Relaxed surfaces of Ba4Bi3 (I-43d)

Miller indices refer to the conventional cell with roughly a = 10.7 Å. A slab's termination, or an adsorbate's site, needn't be the most stable one. Unless it was free, the lattice is the bulk crystal's, which may come from another functional.

A (100) slab (16 Ba and 12 Bi atoms), relaxed in r2SCAN+rVV10 with the first 12 atoms held:
28
Lattice="10.5927 0 0 0 10.5927 0 0 0 26.3927" pbc="T T F"
Ba 0.778 0.778 11.326
Ba 9.815 4.518 11.326
Bi 0 7.944 11.872
Ba 3.426 7.167 12.418
Ba 7.167 8.722 12.418
Bi 3.972 0 13.196
Bi 6.62 5.296 13.196
Ba 7.167 1.87 13.974
Ba 3.426 3.426 13.974
Bi 0 2.648 14.52
Ba 9.815 6.074 15.067
Ba 0.778 9.815 15.067
Ba 3.024 6.063 7.999
Ba 8.79 9.12 8.666
Bi 5.831 7.562 9.191
Bi 1.579 8.681 9.383
Ba 4.543 0.251 9.805
Ba 5.981 4.234 10.078
Bi 7.955 1.366 10.426
Bi 2.587 3.669 10.388
Bi 2.638 6.662 15.967
Bi 8.005 8.966 16.005
Ba 4.612 9.531 16.315
Ba 6.05 5.547 16.587
Bi 9.014 3.385 17.01
Bi 4.762 2.265 17.202
Ba 1.803 3.824 17.727
Ba 7.569 0.766 18.394

A (332) slab (40 Ba and 30 Bi atoms), relaxed in r2SCAN+rVV10 with the first 28 atoms held:
70
Lattice="14.9803 0 0 0 17.5659 0 0 0 27.0073" pbc="T T F"
Ba 3.745 5.165 11.471
Ba 11.235 13.948 11.471
Ba 10.135 3.289 11.803
Ba 4.845 12.072 11.803
Bi 5.618 8.384 12.134
Bi 9.363 17.167 12.134
Ba 0 1.831 12.332
Ba 0 10.614 12.332
Bi 10.299 6.787 12.417
Bi 4.681 15.57 12.417
Ba 13.88 5.684 12.932
Ba 1.1 14.467 12.932
Bi 6.554 3.593 12.981
Bi 8.426 12.376 12.981
Ba 3.745 1.173 13.729
Ba 11.235 9.956 13.729
Ba 2.645 8.079 14.061
Ba 12.335 16.862 14.061
Bi 1.873 4.391 14.393
Bi 13.108 13.174 14.393
Ba 7.49 6.622 14.591
Ba 7.49 15.405 14.591
Bi 12.171 2.795 14.675
Bi 2.809 11.578 14.675
Ba 8.59 1.692 15.19
Bi 14.044 8.384 15.24
Ba 6.39 10.475 15.19
Bi 0.936 17.167 15.24
Bi 4.7 3.675 8.437
Bi 10.392 3.913 8.377
Ba 1.134 4.474 8.429
Bi 10.28 12.458 8.437
Bi 4.588 12.696 8.377
Ba 13.847 13.257 8.429
Ba 11.515 0.434 9.286
Ba 3.465 9.217 9.286
Ba 12.238 7.044 9.496
Ba 2.742 15.827 9.496
Bi 13.049 3.551 9.837
Bi 1.932 12.334 9.837
Bi 2.852 1.911 10.091
Bi 12.128 10.694 10.091
Ba 7.493 5.64 10.235
Ba 7.488 14.422 10.235
Bi 0.835 7.357 10.53
Bi 14.145 16.14 10.53
Ba 6.36 1.145 10.618
Ba 8.62 9.928 10.618
Ba 11.198 5.902 15.844
Ba 3.782 14.685 15.844
Ba 5.03 4.031 16.365
Ba 9.95 12.813 16.365
Ba 14.894 2.667 16.564
Ba 0.087 11.45 16.564
Bi 5.442 0.395 16.754
Bi 9.539 9.178 16.754
Bi 4.589 7.723 17.08
Bi 10.392 16.506 17.08
Ba 1.218 6.471 17.252
Ba 13.763 15.254 17.252
Bi 8.359 4.41 17.423
Bi 6.622 13.193 17.423
Ba 11.07 2.465 18.198
Ba 3.91 11.248 18.198
Ba 12.446 8.38 18.398
Ba 2.534 17.163 18.398
Bi 13.38 5.068 18.735
Bi 1.6 13.851 18.735
Ba 7.509 7.356 18.799
Ba 7.472 16.139 18.799

A (110) slab (16 Ba and 12 Bi atoms), relaxed in r2SCAN+rVV10:
28
Lattice="9.1735 0 0 -3.0578 8.6489 0 0 0 30.7803" pbc="T T F"
Ba 6.261 0.086 8.306
Ba 2.282 2.507 8.595
Bi 3.495 5.519 9.613
Bi -0.803 2.268 9.74
Ba -0.154 5.941 10.603
Bi 4.012 0.568 10.726
Ba 5.746 3.514 11.667
Ba 4.321 8.029 11.965
Bi 2.542 5.006 12.53
Ba 1.241 1.642 12.728
Bi -2.074 6.585 13.496
Ba 1.211 8.211 14.379
Bi 7 1.838 14.542
Ba -0.002 4.464 15.387
Ba 4.585 4.464 15.393
Bi 2.414 1.838 16.238
Ba 5.798 8.211 16.401
Bi 2.513 6.585 17.284
Ba 5.828 1.642 18.052
Bi 7.128 5.006 18.25
Ba -0.265 8.029 18.815
Ba 1.159 3.514 19.113
Bi 8.599 0.568 20.054
Ba 4.433 5.941 20.177
Bi 3.784 2.268 21.04
Bi -1.092 5.519 21.168
Ba 6.869 2.507 22.185
Ba 1.674 0.086 22.475

A (310) slab (32 Ba and 24 Bi atoms), relaxed in r2SCAN+rVV10 with the first 22 atoms held:
56
Lattice="10.5927 0 0 -5.2963 16.7485 0 0 0 28.288" pbc="T T F"
Bi 1.324 5.862 11.668
Ba 4.518 3.842 11.815
Ba -3.426 12.216 11.815
Ba 0.778 9.358 12.014
Bi 7.944 2.931 12.087
Bi 5.296 15.492 12.087
Ba -1.87 15.764 12.998
Bi 3.972 10.887 13.343
Ba -1.87 6.009 13.689
Bi 2.648 2.094 14.599
Bi 5.296 6.281 14.599
Ba 0.778 12.415 14.673
Ba 9.815 1.183 14.871
Ba 7.167 9.557 14.871
Bi 1.324 15.911 15.018
Ba 1.87 5.517 15.165
Ba 4.518 13.891 15.165
Ba 6.074 2.659 15.363
Bi 0 8.793 15.437
Bi -2.648 12.98 15.437
Ba 3.426 9.065 16.348
Bi -1.324 4.187 16.693
Bi -0.08 2.688 7.957
Ba 5.701 9.031 8.01
Bi 6.528 12.491 8.205
Ba 2.4 5.384 8.262
Ba -1.797 15.081 8.326
Ba -0.811 10.9 8.544
Ba 6.888 2.298 8.593
Bi 1.539 14.844 8.571
Ba 5.046 15.843 8.611
Bi 2.755 1.702 8.715
Bi 5.733 5.567 8.797
Bi 2.267 9.025 8.803
Ba -1.587 5.788 9.687
Ba 3.429 12.245 10.109
Bi 0.045 13.386 10.947
Bi -2.581 8.907 11.036
Ba 0.673 2.344 11.477
Ba 4.58 7.848 11.611
Ba 2.058 16.267 11.796
Ba -1.851 16.094 17.028
Ba 5.833 5.719 18.027
Ba -0.818 11.131 18.055
Bi 2.669 12.023 18.112
Bi 5.316 16.439 18.146
Ba 2.055 2.904 18.183
Ba -0.796 7.129 18.308
Ba 1.865 15.41 18.493
Bi 6.723 9.208 18.554
Ba 6.187 12.928 18.745
Bi 5.405 1.983 18.769
Bi 2.519 6.442 18.8
Ba 8.679 2.306 19.433
Bi -1.111 14.035 19.81
Ba 3.733 9.306 20.229

A (321) slab (32 Ba and 24 Bi atoms), relaxed in r2SCAN+rVV10 with the first 27 atoms held:
56
Lattice="9.1735 0 0 -3.0578 22.8828 0 0 0 28.7874" pbc="T T F"
Ba -0.449 13.459 12.147
Bi 6.88 10.42 12.208
Ba -0.449 4.663 12.394
Ba 2.876 0.817 12.562
Ba 7.463 0.817 12.562
Bi 5.351 15.119 12.562
Bi -2.293 20.84 12.562
Bi 0.764 16.958 12.916
Ba 5.667 7.212 13.146
Ba 4.138 18.653 13.146
Bi 5.351 3.473 13.624
Ba 1.08 9.373 13.562
Ba 4.138 12.019 13.81
Bi 2.293 21.453 14.332
Bi 0.764 2.247 15.039
Ba 2.609 5.287 14.978
Ba -0.449 19.374 15.225
Bi -0.764 6.947 15.393
Bi 0.764 12.667 15.393
Ba -1.71 15.528 15.393
Ba 2.876 15.528 15.393
Bi 3.822 8.785 15.747
Ba 7.195 10.481 15.977
Ba 5.667 21.922 15.977
Ba 4.138 1.2 16.393
Bi 5.351 18.184 16.455
Ba 7.195 3.846 16.641
Ba 7.418 3.242 8.274
Ba 5.466 21.728 9.365
Bi 3.99 18.587 9.546
Bi 5.408 0.724 9.709
Bi 6.592 6.277 9.687
Ba -0.174 8.822 9.878
Ba 4.424 9.187 9.942
Bi 0.768 2.075 10.095
Ba 3.854 4.049 10.338
Ba 2.847 15.358 10.359
Bi 2.075 11.663 10.64
Ba -2.079 17.582 10.921
Ba 1.273 20.35 11.031
Bi 2.289 6.867 11.545
Bi 5.31 13.364 17.046
Ba 2.747 11.267 17.884
Bi 0.55 16.926 17.857
Ba 2.501 20.027 17.854
Bi 3.85 4.432 18.227
Bi -0.662 21.686 18.223
Ba 1.324 7.089 18.307
Ba 6.148 7.337 18.297
Bi 6.94 0.481 18.584
Ba -0.762 13.572 18.622
Ba 0.988 2.113 18.816
Bi -0.374 10.082 19.091
Ba -1.969 18.734 19.254
Bi 8.265 4.928 19.855
Ba 5.7 2.882 20.627

A (211) slab (24 Ba and 18 Bi atoms), relaxed in r2SCAN+rVV10 with the first 18 atoms held:
42
Lattice="9.1735 0 0 0 14.9803 0 0 0 28.5168" pbc="T T F"
Ba 4.138 0 11.968
Ba 8.724 7.49 11.968
Ba 5.667 10.135 12.224
Ba 1.08 12.335 12.224
Ba 2.876 3.745 12.86
Ba 7.463 3.745 12.86
Bi 0.764 0.936 13.4
Bi 5.351 6.554 13.4
Ba 2.609 8.59 14.387
Ba 7.195 13.88 14.387
Bi 8.409 10.299 14.481
Bi 3.822 12.171 14.481
Bi 5.351 1.873 15.022
Bi 0.764 5.618 15.022
Ba 2.609 0 16.292
Ba 7.195 7.49 16.292
Ba 8.724 2.645 16.549
Ba 4.138 4.845 16.549
Ba 2.877 2.215 8.2
Ba 7.464 5.275 8.2
Ba 9.004 11.051 8.745
Ba 4.417 11.42 8.745
Bi 6.62 8.519 8.985
Bi 2.033 13.951 8.985
Bi 5.49 3.08 10.044
Bi 0.903 4.41 10.044
Ba 8.516 0.971 10.119
Ba 3.93 6.519 10.119
Bi 2.282 9.463 10.755
Bi 6.869 13.008 10.755
Ba 1.351 11.138 17.467
Ba 5.938 11.333 17.467
Bi 3.794 8.311 17.726
Bi 8.38 14.159 17.726
Ba 5.576 1.282 18.771
Bi 2.367 2.842 18.823
Bi 6.954 4.648 18.823
Ba 0.99 6.208 18.771
Bi 8.251 9.148 19.262
Bi 3.664 13.322 19.262
Ba 1.053 0.142 20.412
Ba 5.64 7.348 20.412

A (332) slab (40 Ba and 30 Bi atoms), relaxed in r2SCAN+rVV10 with the first 30 atoms held:
70
Lattice="14.9803 0 0 0 17.5659 0 0 0 28.7505" pbc="T T F"
Bi 4.681 7.585 11.902
Bi 10.299 16.368 11.902
Ba 1.1 6.482 12.417
Ba 13.88 15.265 12.417
Bi 8.426 4.391 12.466
Bi 6.554 13.174 12.466
Ba 11.235 1.971 13.214
Ba 3.745 10.754 13.214
Ba 2.645 0.095 13.546
Ba 12.335 8.878 13.546
Bi 13.108 5.19 13.878
Bi 1.873 13.973 13.878
Ba 7.49 7.421 14.075
Ba 7.49 16.204 14.075
Bi 2.809 3.593 14.16
Bi 12.171 12.376 14.16
Bi 14.044 0.399 14.725
Ba 6.39 2.49 14.675
Bi 0.936 9.182 14.725
Ba 8.59 11.273 14.675
Ba 3.745 6.762 15.473
Ba 11.235 15.545 15.473
Ba 10.135 4.885 15.804
Ba 4.845 13.668 15.804
Bi 9.363 1.198 16.136
Bi 5.618 9.981 16.136
Ba 0 3.428 16.334
Ba 0 12.211 16.334
Bi 10.299 8.384 16.418
Bi 4.681 17.167 16.418
Ba 14.094 5.082 8.156
Ba 0.886 13.865 8.156
Ba 3.309 1.301 8.813
Ba 11.671 10.084 8.813
Ba 2.526 8.128 9.15
Ba 12.454 16.911 9.15
Bi 2.171 4.491 9.308
Bi 12.809 13.274 9.308
Bi 11.958 2.799 9.603
Bi 3.023 11.582 9.603
Bi 14.035 8.058 10.022
Bi 0.945 16.841 10.022
Ba 8.63 1.57 10.363
Ba 6.35 10.353 10.363
Ba 11.08 5.959 11.041
Ba 3.9 14.742 11.041
Bi 5.469 0.581 11.42
Ba 4.952 4.247 11.403
Bi 9.511 9.364 11.42
Ba 10.028 13.03 11.403
Ba 0.006 2.559 11.7
Ba 14.974 11.342 11.7
Bi 6.593 5.113 16.949
Bi 8.387 13.896 16.949
Ba 13.873 7.438 17.189
Ba 1.107 16.221 17.189
Ba 3.741 2.967 17.67
Ba 11.239 11.75 17.67
Ba 12.283 0.732 18.029
Ba 2.697 9.515 18.029
Bi 2.047 6.053 18.348
Ba 7.481 8.093 18.289
Bi 12.933 14.836 18.348
Ba 7.499 16.876 18.289
Bi 13.029 3.929 19.216
Bi 1.951 12.712 19.216
Bi 0.371 1.825 19.495
Bi 14.609 10.608 19.495
Ba 0.682 4.837 21.044
Ba 14.298 13.62 21.044

A (210) slab (40 Ba and 30 Bi atoms), relaxed in r2SCAN+rVV10 with the first 28 atoms held:
70
Lattice="10.5927 0 0 0 23.6859 0 0 0 27.643" pbc="T T F"
Ba 7.167 22.154 11.593
Ba 0.778 1.325 11.801
Bi 0 21.317 12.045
Ba 3.426 11.702 12.289
Ba 4.518 2.717 12.497
Bi 7.944 1.776 12.637
Bi 1.324 4.737 12.637
Bi 7.944 7.698 12.637
Bi 9.269 16.58 12.637
Ba 4.518 6.758 12.778
Ba 3.426 21.458 12.985
Bi 0 11.843 13.229
Ba 0.778 8.15 13.474
Ba 7.167 11.007 13.681
Ba 1.87 15.048 13.962
Ba 6.074 17.905 14.169
Bi 5.296 14.212 14.414
Ba 8.722 4.597 14.658
Ba 9.815 19.297 14.865
Bi 2.648 0.592 15.006
Bi 3.972 9.474 15.006
Bi 2.648 18.357 15.006
Bi 6.62 21.317 15.006
Ba 9.815 23.338 15.146
Ba 8.722 14.352 15.354
Bi 5.296 4.737 15.598
Ba 6.074 1.044 15.842
Ba 1.87 3.901 16.05
Ba 1.256 0.222 7.708
Bi 8.434 21.865 8.047
Ba 4.95 20.986 8.271
Ba 3.707 12.02 8.404
Bi 10.386 3.03 8.508
Ba 7.102 1.723 8.973
Bi 0.506 20.847 9.12
Ba 2.195 5.451 9.271
Ba 5.944 8.355 9.541
Bi 5.513 4.881 9.744
Bi 4.018 0.054 10.029
Bi 2.568 9.011 10.039
Bi 6.79 11.865 9.976
Ba 8.501 18.726 10.027
Bi 2.527 14.615 10.235
Ba 9.762 9.906 10.459
Ba 9.814 13.907 10.619
Ba 8.761 4.828 10.879
Bi 5.207 18.919 10.884
Ba 5.812 15.214 11.113
Ba 1.84 18.02 11.274
Ba 7.205 8.038 16.203
Ba 0.497 10.811 16.557
Bi 10.543 7.145 16.751
Ba 4.474 12.137 17.011
Ba 3.782 20.965 17.116
Ba 4.405 16.066 17.235
Bi 7.784 11.432 17.41
Bi 9.155 2.333 17.506
Bi 7.939 17.107 17.474
Ba 3.305 7.087 17.57
Bi 1.346 14.196 17.609
Bi 0.372 21.185 17.792
Ba 0.793 17.759 18.184
Ba 7.642 21.333 18.516
Ba 1.611 0.772 18.717
Ba 5.888 3.303 18.898
Bi 5.009 23.671 19.01
Ba 8.919 14.036 19.272
Bi 5.865 18.416 19.278
Ba 10.097 5.072 19.415
Bi 2.683 4.213 19.541

A (510) slab (40 Ba and 30 Bi atoms), relaxed in r2SCAN+rVV10 with the first 26 atoms held:
70
Lattice="10.5927 0 0 -5.2963 27.0061 0 0 0 25.9273" pbc="T T F"
Bi -3.972 23.371 11.016
Ba 8.722 6.355 11.107
Ba 6.074 19.858 11.107
Ba -0.778 21.384 11.412
Ba 1.87 17.048 11.659
Bi 0 13.763 11.795
Bi 2.648 20.514 11.795
Bi 3.972 1.558 12.055
Bi 7.944 9.608 12.314
Bi 5.296 16.359 12.314
Ba 7.167 13.075 12.451
Ba 4.518 8.738 12.697
Ba 0.778 10.264 13.003
Ba 3.426 23.767 13.003
Bi 1.324 6.752 13.093
Ba 0.778 3.239 13.184
Ba -1.87 16.742 13.184
Ba 4.518 4.765 13.49
Ba 7.167 0.428 13.736
Bi 7.944 3.895 13.873
Bi 0 24.15 13.873
Bi 3.972 11.945 14.132
Bi -2.648 19.995 14.392
Bi 5.296 26.746 14.392
Ba -3.426 23.462 14.528
Ba 4.518 19.125 14.775
Bi -1.274 7.945 8.08
Bi 2.657 16.269 8.31
Ba 4.809 23.882 8.299
Ba 1.422 19.365 8.371
Ba -0.616 15.158 8.67
Ba 6.076 9.405 8.928
Bi 6.941 12.99 8.926
Ba 6.02 16.277 8.912
Ba 3.291 3.108 9.126
Ba -0.739 11.023 9.489
Ba 1.798 6.804 9.573
Bi -0.014 3.333 9.734
Bi 1.895 22.838 9.665
Bi -1.558 18.316 9.82
Bi 2.676 10.094 9.871
Bi 5.291 5.856 10.039
Bi 2.673 25.923 10.008
Ba 7.205 2.753 10.471
Ba 3.471 13.377 10.573
Ba -0.729 25.358 10.825
Ba -4.608 26.967 11.09
Ba 8.703 7.227 14.919
Ba 0.723 13.535 15.108
Ba 0.791 20.663 15.085
Bi 1.576 17.095 15.312
Ba 4.645 15.135 15.385
Ba 3.416 0.142 15.604
Ba 7.259 10.777 15.705
Bi 5.384 7.632 16.192
Bi -2.559 14.595 16.203
Bi 2.51 3.429 16.378
Ba 2.012 6.791 16.436
Bi 3.726 22.207 16.38
Ba 9.763 2.378 16.547
Bi 0.029 10.004 16.502
Bi -3.355 17.695 16.527
Ba 5.785 3.931 17.147
Ba 3.34 10.411 17.066
Bi 6.91 0.571 17.329
Ba 0.706 24.274 17.283
Ba 4.669 25.341 17.527
Ba -3.878 21.155 17.816
Ba -0.429 16.656 17.901
Bi -2.651 24.256 17.888

A (211) slab (24 Ba and 18 Bi atoms), relaxed in r2SCAN+rVV10 with the first 16 atoms held:
42
Lattice="9.1735 0 0 0 14.9803 0 0 0 28.7733" pbc="T T F"
Ba 5.667 10.135 12.224
Ba 1.08 12.335 12.224
Ba 2.876 3.745 12.86
Ba 7.463 3.745 12.86
Bi 0.764 0.936 13.4
Bi 5.351 6.554 13.4
Ba 2.609 8.59 14.387
Ba 7.195 13.88 14.387
Bi 8.409 10.299 14.481
Bi 3.822 12.171 14.481
Bi 5.351 1.873 15.022
Bi 0.764 5.618 15.022
Ba 2.609 0 16.292
Ba 7.195 7.49 16.292
Ba 8.724 2.645 16.549
Ba 4.138 4.845 16.549
Ba 2.899 2.264 8.073
Ba 9.07 11.181 8.665
Ba 4.421 11.567 8.666
Bi 6.618 8.811 9.021
Bi 2.013 14.038 8.972
Bi 0.898 4.367 10.006
Ba 4.145 6.473 9.981
Ba 8.484 1.055 10.074
Bi 5.38 3.021 10.17
Bi 2.375 9.47 10.66
Bi 6.894 13.032 10.732
Ba 8.762 7.406 11.629
Ba 4.11 0.025 11.88
Ba 5.829 11.162 17.116
Ba 1.364 11.126 17.585
Bi 3.728 8.281 17.693
Bi 8.385 14.109 17.957
Ba 5.58 1.337 18.702
Bi 2.373 2.963 18.823
Bi 6.962 4.643 18.78
Ba 0.919 6.297 18.759
Bi 8.099 9.31 19.409
Bi 3.897 13.189 19.374
Ba 5.56 7.276 20.342
Ba 1.388 0.225 20.402
Ba 6.977 12.3 20.59

A (411) slab (40 Ba and 30 Bi atoms), relaxed in r2SCAN+rVV10 with the first 28 atoms held:
70
Lattice="14.9803 0 0 -7.4901 15.889 0 0 0 27.8234" pbc="T T F"
Bi 0.936 7.062 11.645
Ba 3.745 4.882 11.7
Ba 10.135 2.025 11.848
Ba -1.1 9.969 11.848
Bi 1.873 11.917 11.957
Bi 10.299 8.827 12.269
Ba 0 14.902 12.433
Ba 3.745 0.469 12.948
Bi 6.554 2.648 12.893
Ba 8.59 5.556 13.096
Ba 4.845 13.5 13.096
Bi 5.618 7.503 13.206
Bi 12.171 4.414 13.518
Ba 7.49 10.488 13.682
Bi -6.554 14.124 14.142
Ba -3.745 11.944 14.196
Ba 13.88 1.142 14.345
Ba 2.645 9.087 14.345
Bi 1.873 3.09 14.454
Bi 10.299 0 14.766
Ba 0 6.074 14.93
Ba 11.235 7.531 15.445
Bi -0.936 9.71 15.39
Ba 4.845 4.673 15.593
Ba 1.1 12.617 15.593
Bi -1.873 14.565 15.702
Bi 4.681 11.475 16.014
Ba 7.49 1.661 16.178
Ba 11.022 1.673 7.862
Bi 12.622 4.658 8.044
Ba 0.913 6.639 8.209
Ba -2.713 15.413 8.298
Bi -1.447 9.206 8.365
Bi 4.587 6.295 8.591
Bi 0.754 15.755 8.864
Ba -0.099 12.327 8.971
Bi 9.807 4.715 9.241
Ba 6.476 3.145 9.321
Ba -4.592 10.665 9.395
Ba 3.859 13.531 9.367
Bi 2.914 1.877 9.743
Ba 7.44 7.81 9.998
Bi 6.673 11.36 10.142
Ba 3.747 9.178 10.53
Bi 12.935 0.347 10.619
Ba -6.547 14.46 10.623
Ba -2.587 6.621 10.833
Bi -2.938 13.254 10.918
Ba -0.14 3.315 11.06
Ba 2.622 0.287 16.431
Ba 6.354 8.246 16.63
Bi 8.259 5.311 16.851
Ba 11.218 3.194 16.976
Bi 9.429 10.105 17.212
Ba 7.549 13.047 17.305
Bi 3.029 7.086 17.549
Ba -2.441 11.721 17.815
Bi 14.252 0.687 17.983
Ba 3.456 14.815 18.104
Bi -1.922 5.908 18.17
Ba 1.079 3.923 18.253
Ba 0.087 8.606 18.513
Bi 4.083 2.107 19.002
Ba 3.61 10.28 18.978
Ba 10.114 7.225 19.132
Bi 0.816 12.172 19.187
Bi 9.025 1.518 19.376
Ba -1.036 15.21 19.404
Ba 6.776 3.974 19.717
Bi 1.634 0.444 19.854

A (210) slab (40 Ba and 30 Bi atoms), relaxed in r2SCAN+rVV10 with the first 28 atoms held:
70
Lattice="10.5927 0 0 0 23.6859 0 0 0 28.6867" pbc="T T F"
Bi 0 21.317 12.045
Ba 3.426 11.702 12.289
Ba 4.518 2.717 12.497
Bi 7.944 1.776 12.637
Bi 1.324 4.737 12.637
Bi 7.944 7.698 12.637
Bi 9.269 16.58 12.637
Ba 4.518 6.758 12.778
Ba 3.426 21.458 12.985
Bi 0 11.843 13.229
Ba 0.778 8.15 13.474
Ba 7.167 11.007 13.681
Ba 1.87 15.048 13.962
Ba 6.074 17.905 14.169
Bi 5.296 14.212 14.414
Ba 8.722 4.597 14.658
Ba 9.815 19.297 14.865
Bi 2.648 0.592 15.006
Bi 3.972 9.474 15.006
Bi 2.648 18.357 15.006
Bi 6.62 21.317 15.006
Ba 9.815 23.338 15.146
Ba 8.722 14.352 15.354
Bi 5.296 4.737 15.598
Ba 6.074 1.044 15.842
Ba 1.87 3.901 16.05
Ba 7.167 7.942 16.331
Ba 0.778 10.799 16.538
Bi 7.915 6.732 8.018
Ba 5.414 9.195 8.857
Ba 2.07 5.693 9.307
Bi 5.559 5.584 9.388
Ba 9.489 9.527 10.132
Bi 6.89 12.011 10.247
Ba 8.725 18.905 10.263
Bi 3.968 0.109 10.392
Bi 2.394 8.826 10.369
Bi 2.556 14.827 10.482
Ba 9.91 13.852 10.557
Ba 8.642 4.78 10.841
Bi 5.436 19.127 10.918
Ba 5.888 15.281 11.103
Ba 2.063 18.165 11.39
Ba 7.084 22.348 11.579
Ba 0.813 1.134 11.802
Bi 0.039 7.105 16.791
Ba 3.382 21.301 16.861
Ba 4.513 12.117 17.148
Bi 7.939 17.147 17.329
Ba 4.597 15.992 17.447
Bi 9.226 2.353 17.456
Bi 7.956 11.241 17.556
Bi 1.283 14.354 17.583
Ba 3.458 7.216 17.988
Ba 0.672 17.781 18.059
Bi 0.049 21.354 18.182
Ba 7.299 20.372 18.255
Ba 2.057 0.794 18.647
Ba 5.867 3.645 18.921
Bi 5.406 23.346 19.078
Ba 8.593 14.224 19.255
Ba 9.886 5.018 19.459
Bi 2.541 4.116 19.589
Ba 9.791 9.025 19.623
Bi 2.493 10.133 19.674
Ba 8.667 0.066 19.844
Bi 6.893 6.973 19.81
Bi 5.422 13.838 20.269
Ba 5.806 10.297 20.515
Ba 2.218 13.29 20.722
